Relaxed structures from a DFT study of Cu at the coincidence interface of Ru(0001) with Ta-terminated WC-type TaN(0001)

They can include metastable forms and reference structures, such as a clean host or a free molecule. Learned potentials proposed many of the starting structures, and made any amorphous part.

A periodic cell (CuN39Ru95Ta52), relaxed in r2SCAN with the first 42 atoms held:
187
Lattice="10.8172 0 0 -5.4086 9.368 0 -5.4086 3.1227 23.8692" pbc="T T T"
Ru -0.046 1.542 0.071
Ru 8.016 1.461 0.108
Ru 2.66 1.69 0.108
Ru -1.348 3.868 0.1
Ru 1.404 4 0.096
Ru -2.651 6.147 0.096
Ru -0.004 6.244 0.089
Ru 5.537 6.213 0.108
Ru 2.725 6.268 0.1
Ru -4.056 8.632 0.071
Ru -1.39 8.596 0.1
Ru 1.235 8.585 0.096
Ru 4.089 8.559 0.071
Ru 5.303 1.584 0.248
Ru 6.787 3.802 0.248
Ru 4.124 3.978 0.248
N 0.848 2.87 20.222
N -6.237 6.509 20.219
N -3.352 7.193 20.222
N 2.492 8.669 20.222
N -5.413 9.367 20.196
N -2.526 10.082 20.219
N -7.475 11.509 20.219
N 3.747 3.616 20.254
N -4.156 4.309 20.254
N -1.231 5.017 20.259
N 1.672 5.795 20.259
N -0.453 7.92 20.259
N 0.396 10.807 20.254
Ta 5.404 3.121 21.706
Ta -2.441 3.787 21.707
Ta 0.52 4.522 21.709
Ta 3.342 5.363 21.707
Ta -4.619 5.99 21.709
Ta -1.757 6.651 21.709
Ta 1.225 7.559 21.709
Ta -6.657 8.221 21.673
Ta -3.798 8.862 21.673
Ta -0.914 9.583 21.707
Ta -8.734 10.367 21.709
Ta -5.783 11.017 21.673
Ta -2.886 11.743 21.709
Ru 0 4.681 2.222
Ru -1.354 7.032 2.225
Ru 1.36 7.031 2.223
Ru -5.406 9.37 2.24
Ru -1.376 2.309 2.251
Ru 6.758 2.302 2.332
Ru 1.324 2.354 2.264
Ru 4.024 2.373 2.321
Ru -2.69 4.667 2.27
Ru 2.717 4.707 2.273
Ru 5.452 4.704 2.322
Ru 4.103 7.025 2.254
Ru -4.032 7.051 2.263
Ru 2.715 9.34 2.261
Ru -2.721 9.411 2.252
Ru -0.019 9.369 2.27
Ru 0.008 6.251 4.348
Ru 8.124 1.546 4.385
Ru -0.003 1.565 4.373
Ru 2.693 1.576 4.384
Ru 5.405 1.562 4.407
Ru -1.346 3.9 4.376
Ru 1.352 3.913 4.367
Ru 4.066 3.919 4.418
Ru 6.779 3.901 4.41
Ru -2.687 6.254 4.365
Ru 2.721 6.255 4.368
Ru 5.434 6.263 4.383
Ru -4.046 8.603 4.374
Ru -1.352 8.596 4.366
Ru 1.359 8.584 4.374
Ru 4.071 8.584 4.373
Ru -1.353 2.341 6.536
Ru 1.347 2.348 6.542
Ru 4.063 2.347 6.542
Ru 6.78 2.349 6.55
Ru -2.694 4.707 6.529
Ru -0.006 4.685 6.509
Ru 2.714 4.681 6.531
Ru 5.425 4.7 6.544
Ru -4.033 7.049 6.546
Ru 1.382 7.028 6.51
Ru 4.088 7.029 6.537
Ru -1.338 7.057 6.513
Ru -5.398 9.377 6.539
Ru -2.692 9.394 6.543
Ru 0.025 9.379 6.531
Ru 2.727 9.361 6.539
Ru 5.441 1.588 8.647
Ru -1.383 3.909 8.631
Ru 1.325 3.903 8.619
Ru 2.758 6.221 8.618
Ru -2.667 6.305 8.631
Ru 0.021 6.262 8.577
Ru -1.326 8.648 8.63
Ru 1.405 8.571 8.646
Ru 8.109 1.535 8.665
Ru -0.016 1.561 8.658
Ru 2.691 1.598 8.666
Ru 4.074 3.901 8.681
Ru 6.777 3.914 8.662
Ru 5.465 6.268 8.665
Ru -4.034 8.63 8.663
Ru 4.097 8.574 8.66
Ru -0.096 4.753 10.669
Ru 1.417 6.902 10.674
Ru -1.204 7.151 10.702
Ru -1.421 2.369 10.824
Ru 1.253 2.405 10.817
Ru 4.13 2.364 10.85
Cu 6.794 2.402 10.828
Ru 2.673 4.606 10.762
Ru 5.42 4.674 10.823
Ru -2.712 4.805 10.788
Ru 4.137 6.945 10.816
Ru -3.936 7.113 10.82
Ru 2.74 9.252 10.846
Ru -5.395 9.376 10.841
Ru 0.123 9.417 10.771
Ru -2.646 9.464 10.825
Ta 2.502 2.353 13.073
Ta 5.383 3.101 13.072
Ta -2.479 3.773 13.061
Ta 0.514 4.516 13.073
Ta 3.316 5.364 13.071
Ta -4.636 5.998 13.071
Ta -1.776 6.641 13.084
Ta 1.185 7.543 13.078
Ta -6.67 8.209 13.092
Ta -3.806 8.852 13.092
Ta -0.921 9.564 13.076
Ta 2.072 10.331 13.073
Ta -5.796 11.003 13.085
N 3.744 3.609 14.521
N -4.172 4.306 14.527
N -1.245 5.006 14.518
N 1.653 5.787 14.525
N -0.47 7.901 14.536
N 0.374 10.795 14.53
N -2.073 2.133 14.551
N 0.84 2.858 14.553
N 4.563 6.506 14.561
N -3.366 7.186 14.561
N 2.475 8.668 14.552
N -5.426 9.357 14.576
N -2.538 10.068 14.561
Ta 5.396 3.116 15.947
Ta -2.504 3.825 15.947
Ta 0.41 4.558 15.947
Ta 2.488 2.4 15.953
Ta 3.318 5.287 15.951
Ta -4.588 5.992 15.954
Ta -1.681 6.706 15.953
Ta 1.225 7.444 15.951
Ta -6.675 8.164 15.961
Ta -3.762 8.875 15.961
Ta -0.858 9.598 15.954
Ta 2.058 10.323 15.952
Ta -5.833 11.041 15.957
N 0.829 2.885 17.388
N 3.737 3.605 17.39
N -4.167 4.311 17.389
N -1.253 5.032 17.39
N 1.653 5.766 17.39
N -6.251 6.478 17.39
N -3.337 7.19 17.391
N -0.434 7.917 17.393
N 2.474 8.645 17.39
N -5.42 9.363 17.387
N -2.507 10.085 17.39
N 0.398 10.803 17.391
N -7.502 11.523 17.387
Ta 5.401 3.119 18.831
Ta -2.497 3.832 18.826
Ta 0.417 4.564 18.831
Ta 3.323 5.29 18.827
Ta -4.58 5.995 18.825
Ta -1.672 6.712 18.833
Ta 1.232 7.447 18.832
Ta -6.668 8.167 18.814
Ta -3.753 8.88 18.814
Ta -0.849 9.602 18.828
Ta -8.752 10.325 18.825
Ta -5.828 11.047 18.813
Ta -2.916 11.773 18.825

A periodic cell (CuN39Ru95Ta52), relaxed in r2SCAN with the first 42 atoms held:
187
Lattice="10.8172 0 0 -5.4086 9.368 0 -5.4086 3.1227 23.8692" pbc="T T T"
Ru -0.046 1.542 0.071
Ru 8.016 1.461 0.108
Ru 2.66 1.69 0.108
Ru -1.348 3.868 0.1
Ru 1.404 4 0.096
Ru -2.651 6.147 0.096
Ru -0.004 6.244 0.089
Ru 5.537 6.213 0.108
Ru 2.725 6.268 0.1
Ru -4.056 8.632 0.071
Ru -1.39 8.596 0.1
Ru 1.235 8.585 0.096
Ru 4.089 8.559 0.071
Ru 5.303 1.584 0.248
Ru 6.787 3.802 0.248
Ru 4.124 3.978 0.248
N 0.848 2.87 20.222
N -6.237 6.509 20.219
N -3.352 7.193 20.222
N 2.492 8.669 20.222
N -5.413 9.367 20.196
N -2.526 10.082 20.219
N -7.475 11.509 20.219
N 3.747 3.616 20.254
N -4.156 4.309 20.254
N -1.231 5.017 20.259
N 1.672 5.795 20.259
N -0.453 7.92 20.259
N 0.396 10.807 20.254
Ta 5.404 3.121 21.706
Ta -2.441 3.787 21.707
Ta 0.52 4.522 21.709
Ta 3.342 5.363 21.707
Ta -4.619 5.99 21.709
Ta -1.757 6.651 21.709
Ta 1.225 7.559 21.709
Ta -6.657 8.221 21.673
Ta -3.798 8.862 21.673
Ta -0.914 9.583 21.707
Ta -8.734 10.367 21.709
Ta -5.783 11.017 21.673
Ta -2.886 11.743 21.709
Ru -1.365 2.299 2.246
Ru 0.01 4.673 2.23
Ru -1.345 7.025 2.222
Ru 1.371 7.023 2.22
Ru -5.395 9.361 2.243
Ru 1.333 2.343 2.262
Ru 6.769 2.292 2.321
Ru 4.035 2.363 2.324
Ru -2.679 4.658 2.271
Ru 2.728 4.7 2.268
Ru 5.463 4.695 2.324
Ru -4.02 7.04 2.267
Ru 4.114 7.016 2.255
Ru 2.726 9.332 2.265
Ru -2.71 9.4 2.254
Ru -0.009 9.36 2.272
Ru 0.03 6.236 4.341
Ru 0.018 1.547 4.383
Ru 5.428 1.544 4.411
Ru 8.14 1.53 4.385
Ru 2.715 1.556 4.383
Ru -1.324 3.882 4.365
Ru 1.376 3.897 4.359
Ru 4.093 3.902 4.408
Ru 6.798 3.883 4.41
Ru -2.667 6.238 4.375
Ru 2.743 6.239 4.373
Ru 5.456 6.248 4.388
Ru -4.024 8.587 4.378
Ru -1.331 8.582 4.368
Ru 1.379 8.57 4.365
Ru 4.091 8.57 4.379
Ru -1.325 2.316 6.525
Ru 1.385 2.317 6.53
Ru -2.664 4.683 6.527
Ru 0.033 4.664 6.501
Ru 2.754 4.662 6.509
Ru 5.46 4.675 6.548
Ru -1.305 7.029 6.502
Ru 1.413 7.007 6.505
Ru 4.116 7.003 6.542
Ru 0.053 9.348 6.542
Ru 2.754 9.341 6.549
Ru -5.367 9.355 6.54
Ru -2.658 9.364 6.544
Ru 4.096 2.324 6.552
Ru 6.813 2.326 6.555
Ru -3.996 7.023 6.551
Ru -1.321 3.879 8.597
Ru 1.385 3.873 8.564
Ru 0.064 6.222 8.554
Ru 2.801 6.184 8.633
Ru 1.433 8.529 8.64
Ru 0.021 1.538 8.665
Ru 5.474 1.541 8.668
Ru 8.167 1.513 8.679
Ru 2.735 1.558 8.666
Ru 4.125 3.872 8.664
Ru 6.831 3.901 8.675
Ru 5.504 6.237 8.667
Ru -2.615 6.267 8.652
Ru 4.13 8.547 8.663
Ru -3.999 8.595 8.666
Ru -1.287 8.597 8.652
Cu 0.011 4.661 10.575
Ru 2.729 4.544 10.747
Ru 1.455 6.842 10.707
Ru -1.134 7.059 10.73
Ru 4.173 2.314 10.825
Ru 6.794 2.346 10.817
Ru -1.37 2.354 10.817
Ru 1.304 2.38 10.805
Ru 5.489 4.622 10.815
Ru -2.635 4.741 10.813
Ru 4.19 6.94 10.818
Ru -3.892 7.078 10.828
Ru 2.762 9.223 10.833
Ru -5.365 9.341 10.843
Ru -2.612 9.427 10.822
Ru 0.144 9.368 10.786
Ta 0.413 4.574 13.023
Ta 2.479 2.401 13.069
Ta 5.361 3.127 13.097
Ta -2.507 3.787 13.1
Ta 3.273 5.391 13.055
Ta -4.67 6.008 13.073
Ta -1.825 6.682 13.09
Ta 1.165 7.557 13.077
Ta -6.692 8.226 13.092
Ta -3.824 8.872 13.089
Ta -0.938 9.592 13.076
Ta 2.055 10.363 13.074
Ta -5.806 11.031 13.085
N 0.816 2.897 14.526
N 3.709 3.634 14.525
N -4.199 4.324 14.542
N -1.285 5.04 14.526
N 1.616 5.801 14.511
N -0.496 7.925 14.535
N 0.368 10.815 14.532
N -2.094 2.146 14.562
N 4.538 6.519 14.559
N -3.399 7.205 14.57
N 2.458 8.674 14.558
N -5.441 9.374 14.575
N -2.555 10.092 14.556
Ta 2.468 2.419 15.949
Ta 0.389 4.577 15.932
Ta 3.296 5.301 15.946
Ta 1.205 7.457 15.95
Ta 5.376 3.13 15.956
Ta -2.523 3.841 15.959
Ta -4.611 6.007 15.959
Ta -1.702 6.725 15.957
Ta -6.693 8.177 15.96
Ta -3.779 8.893 15.962
Ta -0.875 9.614 15.954
Ta 2.044 10.333 15.956
Ta -5.848 11.058 15.957
N 0.816 2.899 17.383
N 3.722 3.616 17.39
N -4.181 4.322 17.395
N -1.263 5.043 17.391
N 1.638 5.775 17.386
N -6.266 6.489 17.39
N -3.35 7.201 17.393
N -0.446 7.928 17.393
N 2.462 8.653 17.39
N -5.432 9.374 17.387
N -2.519 10.098 17.389
N 0.386 10.813 17.393
N -7.512 11.532 17.39
Ta 5.394 3.124 18.833
Ta -2.503 3.837 18.829
Ta 0.41 4.57 18.829
Ta 3.315 5.296 18.826
Ta -4.587 6.001 18.827
Ta -1.678 6.717 18.834
Ta 1.225 7.452 18.832
Ta -6.674 8.172 18.814
Ta -3.759 8.885 18.814
Ta -0.856 9.607 18.828
Ta -8.758 10.33 18.826
Ta -5.833 11.053 18.812
Ta -2.923 11.779 18.823

A periodic cell (CuN39Ru95Ta52), relaxed in r2SCAN with the first 42 atoms held:
187
Lattice="10.8172 0 0 -5.4086 9.368 0 -5.4086 3.1227 23.8692" pbc="T T T"
Ru -0.046 1.542 0.071
Ru 8.016 1.461 0.108
Ru 2.66 1.69 0.108
Ru -1.348 3.868 0.1
Ru 1.404 4 0.096
Ru -2.651 6.147 0.096
Ru -0.004 6.244 0.089
Ru 5.537 6.213 0.108
Ru 2.725 6.268 0.1
Ru -4.056 8.632 0.071
Ru -1.39 8.596 0.1
Ru 1.235 8.585 0.096
Ru 4.089 8.559 0.071
Ru 5.303 1.584 0.248
Ru 6.787 3.802 0.248
Ru 4.124 3.978 0.248
N 0.848 2.87 20.222
N -6.237 6.509 20.219
N -3.352 7.193 20.222
N 2.492 8.669 20.222
N -5.413 9.367 20.196
N -2.526 10.082 20.219
N -7.475 11.509 20.219
N 3.747 3.616 20.254
N -4.156 4.309 20.254
N -1.231 5.017 20.259
N 1.672 5.795 20.259
N -0.453 7.92 20.259
N 0.396 10.807 20.254
Ta 5.404 3.121 21.706
Ta -2.441 3.787 21.707
Ta 0.52 4.522 21.709
Ta 3.342 5.363 21.707
Ta -4.619 5.99 21.709
Ta -1.757 6.651 21.709
Ta 1.225 7.559 21.709
Ta -6.657 8.221 21.673
Ta -3.798 8.862 21.673
Ta -0.914 9.583 21.707
Ta -8.734 10.367 21.709
Ta -5.783 11.017 21.673
Ta -2.886 11.743 21.709
Ru -0.002 4.676 2.219
Ru -1.357 7.027 2.22
Ru 1.357 7.023 2.223
Ru -5.409 9.363 2.242
Ru -1.378 2.302 2.25
Ru 1.321 2.347 2.262
Ru 6.755 2.294 2.319
Ru 4.02 2.366 2.322
Ru -2.693 4.662 2.279
Ru 2.714 4.701 2.272
Ru 5.45 4.699 2.322
Ru -4.034 7.044 2.262
Ru 4.102 7.018 2.255
Ru 2.712 9.334 2.264
Ru -2.724 9.405 2.252
Ru -0.023 9.363 2.272
Ru 8.117 1.533 4.39
Ru -0.006 1.552 4.372
Ru 2.688 1.564 4.384
Ru 5.401 1.55 4.408
Ru -1.347 3.888 4.363
Ru 1.35 3.904 4.365
Ru 4.063 3.909 4.41
Ru 6.774 3.888 4.406
Ru -2.691 6.244 4.364
Ru 0.003 6.239 4.353
Ru 2.716 6.242 4.369
Ru 5.428 6.251 4.394
Ru -4.049 8.591 4.375
Ru -1.356 8.587 4.365
Ru 1.353 8.571 4.366
Ru 4.067 8.573 4.377
Ru -1.356 2.32 6.525
Ru 1.342 2.334 6.544
Ru 4.056 2.332 6.549
Ru 6.771 2.33 6.541
Ru -2.702 4.689 6.526
Ru -0.006 4.671 6.502
Ru 2.705 4.666 6.531
Ru 5.42 4.681 6.55
Ru -4.039 7.032 6.538
Ru -1.342 7.038 6.506
Ru 1.373 7.004 6.512
Ru 4.084 7.008 6.544
Ru 2.721 9.348 6.544
Ru -5.4 9.36 6.539
Ru -2.7 9.375 6.542
Ru 0.018 9.358 6.532
Ru -1.393 3.879 8.587
Ru 1.321 3.882 8.627
Ru 6.779 3.901 8.645
Ru 0.006 6.237 8.592
Ru 2.749 6.202 8.626
Ru -2.681 6.271 8.629
Ru 1.393 8.541 8.624
Ru -1.331 8.617 8.628
Ru -0.021 1.541 8.656
Ru 8.118 1.519 8.682
Ru 2.682 1.577 8.672
Ru 5.422 1.55 8.661
Ru 4.067 3.885 8.668
Ru 5.463 6.238 8.686
Ru -4.044 8.602 8.662
Ru 4.092 8.553 8.661
Ru -0.142 4.712 10.672
Cu -2.738 4.785 10.732
Ru 1.397 6.88 10.689
Ru -1.216 7.138 10.709
Ru 4.106 2.336 10.821
Ru 6.733 2.325 10.797
Ru -1.448 2.358 10.828
Ru 1.238 2.39 10.825
Ru 2.681 4.578 10.767
Ru 4.125 6.937 10.826
Ru -3.955 7.093 10.834
Ru 2.727 9.236 10.813
Ru -5.391 9.361 10.84
Ru -2.652 9.441 10.815
Ru 0.118 9.369 10.766
Ru 5.417 4.623 10.858
Ta 2.512 2.379 13.07
Ta 5.409 3.135 13.099
Ta -2.465 3.785 13.063
Ta 0.5 4.538 13.074
Ta 3.315 5.371 13.073
Ta -4.634 6.011 13.072
Ta -1.766 6.643 13.079
Ta 1.202 7.561 13.081
Ta -6.67 8.225 13.089
Ta -3.803 8.868 13.088
Ta -0.921 9.576 13.07
Ta 2.078 10.375 13.066
Ta -5.794 11.021 13.086
N -2.071 2.166 14.545
N 3.739 3.623 14.529
N -4.173 4.313 14.542
N -1.234 5.019 14.524
N 1.656 5.805 14.527
N -0.465 7.917 14.529
N 0.39 10.81 14.53
N 0.842 2.874 14.552
N 4.567 6.516 14.559
N -3.366 7.198 14.558
N 2.482 8.676 14.556
N -5.422 9.372 14.574
N -2.531 10.08 14.557
Ta -2.501 3.84 15.947
Ta 0.414 4.569 15.949
Ta 2.489 2.41 15.952
Ta 5.397 3.124 15.956
Ta 3.321 5.298 15.952
Ta -4.585 6.002 15.956
Ta -1.678 6.716 15.951
Ta 1.229 7.455 15.952
Ta -6.672 8.175 15.96
Ta -3.758 8.885 15.959
Ta -0.854 9.608 15.951
Ta 2.063 10.332 15.952
Ta -5.83 11.054 15.957
N 0.831 2.892 17.388
N 3.738 3.612 17.392
N -4.164 4.319 17.393
N -1.252 5.04 17.391
N 1.655 5.774 17.392
N -6.248 6.486 17.39
N -3.334 7.197 17.39
N -0.432 7.924 17.392
N 2.477 8.652 17.389
N -5.418 9.37 17.387
N -2.505 10.092 17.389
N 0.4 10.809 17.391
N -7.5 11.532 17.387
Ta 5.402 3.122 18.833
Ta -2.495 3.836 18.828
Ta 0.418 4.569 18.832
Ta 3.324 5.294 18.828
Ta -4.579 5.999 18.826
Ta -1.671 6.716 18.832
Ta 1.233 7.452 18.832
Ta -6.667 8.17 18.814
Ta -3.752 8.883 18.814
Ta -0.848 9.605 18.828
Ta -8.751 10.329 18.825
Ta -5.827 11.051 18.813
Ta -2.915 11.776 18.825

A periodic cell (CuN39Ru95Ta52), relaxed in r2SCAN with the first 42 atoms held:
187
Lattice="10.8172 0 0 -5.4086 9.368 0 -5.4086 3.1227 23.8692" pbc="T T T"
Ru -0.046 1.542 0.071
Ru 8.016 1.461 0.108
Ru 2.66 1.69 0.108
Ru -1.348 3.868 0.1
Ru 1.404 4 0.096
Ru -2.651 6.147 0.096
Ru -0.004 6.244 0.089
Ru 5.537 6.213 0.108
Ru 2.725 6.268 0.1
Ru -4.056 8.632 0.071
Ru -1.39 8.596 0.1
Ru 1.235 8.585 0.096
Ru 4.089 8.559 0.071
Ru 5.303 1.584 0.248
Ru 6.787 3.802 0.248
Ru 4.124 3.978 0.248
N 0.848 2.87 20.222
N -6.237 6.509 20.219
N -3.352 7.193 20.222
N 2.492 8.669 20.222
N -5.413 9.367 20.196
N -2.526 10.082 20.219
N -7.475 11.509 20.219
N 3.747 3.616 20.254
N -4.156 4.309 20.254
N -1.231 5.017 20.259
N 1.672 5.795 20.259
N -0.453 7.92 20.259
N 0.396 10.807 20.254
Ta 5.404 3.121 21.706
Ta -2.441 3.787 21.707
Ta 0.52 4.522 21.709
Ta 3.342 5.363 21.707
Ta -4.619 5.99 21.709
Ta -1.757 6.651 21.709
Ta 1.225 7.559 21.709
Ta -6.657 8.221 21.673
Ta -3.798 8.862 21.673
Ta -0.914 9.583 21.707
Ta -8.734 10.367 21.709
Ta -5.783 11.017 21.673
Ta -2.886 11.743 21.709
Ru -0.005 4.68 2.221
Ru -1.36 7.031 2.223
Ru 1.354 7.028 2.22
Ru -5.412 9.368 2.237
Ru -1.381 2.307 2.252
Ru 6.751 2.299 2.323
Ru 1.318 2.351 2.263
Ru 4.018 2.372 2.325
Ru -2.695 4.665 2.271
Ru 2.711 4.705 2.27
Ru 5.446 4.702 2.322
Ru -4.039 7.05 2.262
Ru 4.096 7.023 2.261
Ru 2.709 9.337 2.263
Ru -2.727 9.409 2.254
Ru -0.026 9.367 2.272
Ru -0.004 6.247 4.346
Ru 8.111 1.544 4.385
Ru -0.013 1.562 4.372
Ru 2.683 1.572 4.386
Ru 5.396 1.559 4.412
Ru -1.356 3.897 4.366
Ru 1.342 3.91 4.363
Ru 4.057 3.917 4.42
Ru 6.767 3.897 4.409
Ru -2.698 6.251 4.363
Ru 2.707 6.251 4.367
Ru 5.423 6.261 4.383
Ru -4.055 8.601 4.381
Ru -1.362 8.594 4.371
Ru 1.347 8.58 4.37
Ru 4.06 8.584 4.373
Ru -1.369 2.337 6.54
Ru 1.332 2.345 6.539
Ru 6.764 2.343 6.549
Ru -2.712 4.702 6.53
Ru -0.019 4.682 6.508
Ru 2.692 4.678 6.527
Ru 5.409 4.697 6.542
Ru -4.047 7.044 6.537
Ru -1.35 7.048 6.513
Ru 1.366 7.02 6.506
Ru 4.069 7.022 6.535
Ru -5.408 9.374 6.531
Ru -2.709 9.388 6.544
Ru 0.015 9.369 6.534
Ru 2.709 9.36 6.54
Ru 4.049 2.346 6.554
Ru -1.399 3.902 8.622
Ru 1.305 3.894 8.621
Ru 2.747 6.211 8.614
Ru -2.696 6.299 8.632
Ru 0.003 6.253 8.585
Ru 5.434 6.272 8.647
Ru -1.335 8.635 8.627
Ru 1.396 8.557 8.64
Ru 4.088 8.561 8.633
Ru 8.106 1.534 8.667
Ru -0.029 1.558 8.656
Ru 2.676 1.59 8.669
Ru 5.419 1.566 8.665
Ru 4.052 3.906 8.678
Ru 6.751 3.919 8.664
Ru -4.057 8.619 8.672
Ru -0.124 4.726 10.678
Ru 1.407 6.892 10.691
Ru -1.242 7.124 10.687
Ru -1.437 2.351 10.811
Ru 1.226 2.402 10.82
Ru 4.107 2.358 10.824
Ru 6.729 2.389 10.819
Ru 2.642 4.57 10.784
Ru 5.409 4.642 10.833
Ru -2.761 4.771 10.763
Cu 4.124 6.93 10.803
Ru 2.743 9.24 10.844
Ru -5.404 9.381 10.842
Ru 0.108 9.379 10.769
Ru -2.654 9.451 10.818
Ru -3.931 7.118 10.868
Ta 2.517 2.362 13.073
Ta 5.394 3.119 13.098
Ta -2.438 3.788 13.073
Ta 0.524 4.527 13.078
Ta 3.33 5.376 13.06
Ta -4.617 5.972 13.076
Ta -1.76 6.633 13.083
Ta 1.204 7.558 13.078
Ta -6.673 8.219 13.069
Ta -3.801 8.849 13.092
Ta -0.92 9.572 13.075
Ta 2.078 10.365 13.067
Ta -5.779 11.014 13.086
N 3.739 3.613 14.527
N -4.159 4.302 14.535
N -1.23 5.015 14.532
N 1.662 5.796 14.524
N -0.461 7.91 14.533
N 2.491 8.67 14.545
N 0.393 10.802 14.532
N -2.065 2.139 14.556
N 0.848 2.862 14.555
N 4.58 6.502 14.561
N -3.354 7.186 14.562
N -5.422 9.357 14.565
N -2.529 10.071 14.561
Ta 3.325 5.291 15.948
Ta 2.493 2.402 15.954
Ta 5.401 3.117 15.955
Ta -2.494 3.828 15.953
Ta 0.418 4.562 15.95
Ta -4.58 5.994 15.956
Ta -1.672 6.711 15.954
Ta 1.234 7.448 15.95
Ta -6.667 8.165 15.951
Ta -3.755 8.877 15.96
Ta -0.85 9.601 15.953
Ta 2.067 10.325 15.952
Ta -5.826 11.043 15.958
N 0.834 2.886 17.39
N 3.741 3.607 17.391
N -4.162 4.314 17.393
N -1.247 5.035 17.393
N 1.659 5.769 17.39
N -6.246 6.482 17.388
N -3.331 7.192 17.391
N -0.429 7.92 17.393
N 2.481 8.646 17.387
N -5.416 9.363 17.385
N -2.502 10.087 17.39
N 0.403 10.804 17.392
N -7.496 11.524 17.388
Ta 5.404 3.12 18.832
Ta -2.494 3.833 18.828
Ta 0.42 4.566 18.832
Ta 3.325 5.292 18.827
Ta -4.578 5.996 18.826
Ta -1.669 6.713 18.833
Ta 1.235 7.449 18.832
Ta -6.665 8.167 18.812
Ta -3.751 8.88 18.814
Ta -0.847 9.603 18.828
Ta -8.749 10.325 18.825
Ta -5.825 11.047 18.813
Ta -2.914 11.774 18.825
